Relaxed structures: LaOI on SnSe2

In the stack, the two sheets are strained by up to about 3% to share a cell.

The stack (I22La22O22Se32Sn16), relaxed in r2SCAN+rVV10:
114
Lattice="13.4332 0 0 4.0843 14.5376 0 0 0 26.9908" pbc="T T F"
Se 11.364 0.615 6.987
Se 1.545 1.52 6.99
Se 5.159 2.424 6.992
Se 8.772 3.33 6.988
Se 12.384 4.235 6.984
Se 2.562 5.146 6.978
Se 6.174 6.056 6.976
Se 9.788 6.97 6.972
Se 13.404 7.882 6.971
Se 3.587 8.791 6.97
Se 7.203 9.696 6.97
Se 10.815 10.601 6.968
Se 14.429 11.51 6.968
Se 4.605 12.421 6.971
Se 8.218 13.334 6.978
Se 11.832 14.245 6.982
Sn 3.615 0.906 8.591
Sn 7.228 1.817 8.595
Sn 10.841 2.727 8.596
Sn 1.021 3.637 8.589
Sn 4.633 4.545 8.585
Sn 8.245 5.454 8.577
Sn 11.859 6.364 8.57
Sn 15.474 7.274 8.569
Sn 5.656 8.18 8.57
Sn 9.271 9.087 8.573
Sn 12.884 9.994 8.573
Sn 3.064 10.901 8.574
Sn 6.677 11.81 8.571
Sn 10.292 12.717 8.571
Sn 13.906 13.625 8.573
Sn 4.086 14.533 8.582
Se 5.683 0.288 10.192
Se 9.298 1.2 10.197
Se 12.915 2.114 10.198
Se 3.096 3.029 10.196
Se 6.709 3.943 10.19
Se 10.317 4.858 10.179
Se 13.923 5.765 10.172
Se 4.097 6.67 10.171
Se 7.71 7.572 10.176
Se 11.331 8.479 10.18
Se 14.956 9.388 10.182
Se 5.146 10.296 10.176
Se 8.762 11.201 10.17
Se 12.372 12.103 10.167
Se 15.977 13.007 10.173
Se 6.153 13.915 10.183
I 2.329 0.842 13.876
I 6.362 2.15 13.869
I 10.399 3.462 13.878
I 14.443 4.781 13.888
I 5.055 6.109 13.887
I 9.088 7.436 13.875
I 13.107 8.759 13.866
I 3.691 10.08 13.873
I 7.717 11.407 13.888
I 11.759 12.737 13.897
I 15.807 14.065 13.891
La 9.043 0.834 15.747
La 13.079 2.156 15.75
La 3.68 3.47 15.749
La 7.715 4.794 15.744
La 11.752 6.116 15.746
La 2.352 7.439 15.747
La 6.386 8.76 15.747
La 10.422 10.081 15.747
La 14.458 11.404 15.747
La 5.058 12.726 15.747
La 9.092 14.05 15.747
O 0.31 0.171 16.909
O 7.025 0.173 16.903
O 4.344 1.49 16.907
O 11.059 1.493 16.906
O 1.664 2.812 16.907
O 8.379 2.813 16.906
O 5.7 4.134 16.902
O 12.414 4.136 16.908
O 3.018 5.457 16.907
O 9.735 5.456 16.898
O 7.053 6.777 16.904
O 13.769 6.777 16.898
O 4.369 8.101 16.9
O 11.087 8.1 16.908
O 8.404 9.421 16.898
O 15.12 9.421 16.905
O 5.721 10.742 16.905
O 12.439 10.741 16.898
O 9.756 12.063 16.907
O 16.475 12.063 16.9
O 7.074 13.387 16.899
O 13.793 13.386 16.905
La 2.327 0.828 18.063
La 6.363 2.153 18.062
La 10.396 3.474 18.062
La 14.434 4.795 18.061
La 5.034 6.116 18.059
La 9.07 7.437 18.059
La 13.104 8.759 18.06
La 3.705 10.083 18.06
La 7.74 11.403 18.059
La 11.774 12.726 18.058
La 15.809 14.047 18.06
I 9.044 0.83 19.933
I 13.079 2.152 19.933
I 3.681 3.474 19.934
I 7.716 4.797 19.933
I 11.75 6.117 19.933
I 2.352 7.438 19.933
I 6.388 8.761 19.931
I 10.421 10.082 19.932
I 14.455 11.403 19.932
I 5.058 12.725 19.933
I 9.093 14.047 19.933
